Relaxed crystal structures

Rb2Bi2Al2O7 (P-3m1), relaxed in r2SCAN:
{"group": "P-3m1", "cell": {"a": 5.781, "c": 8.372}, "sites": [["Rb", "2d", "1/3", "2/3", 0.4126], ["Bi", "2d", "1/3", "2/3", 0.858], ["Al", "2c", 0, 0, 0.207], ["O", "1a", 0, 0, 0], ["O", "6i", 0.165, 0.835, 0.7181]]}

CsRb2AlF6 (F-43m), relaxed in r2SCAN:
{"group": "F-43m", "cell": {"a": 8.954}, "sites": [["Cs", "4c", 0.25, 0.25, 0.25], ["Rb", "4d", 0.75, 0.75, 0.75], ["Rb", "4b", 0.5, 0.5, 0.5], ["Al", "4a", 0, 0, 0], ["F", "24f", 0.2031, 0, 0]]}

CsRb2AlF6 (P21/m), relaxed in r2SCAN:
{"group": "P2_1/m", "cell": {"a": 6.339, "b": 6.309, "c": 8.94, "beta": 90.1}, "sites": [["Cs", "2e", 0.248, 0.25, 0.4994], ["Rb", "2e", 0.2459, 0.25, 0.0003], ["Rb", "2e", 0.7449, 0.25, 0.2542], ["Al", "2e", 0.7537, 0.25, 0.76], ["F", "2e", 0.7354, 0.25, 0.556], ["F", "2e", 0.7757, 0.25, 0.9616], ["F", "4f", 0.0439, 0.5461, 0.25], ["F", "4f", 0.4486, 0.5464, 0.2305]]}
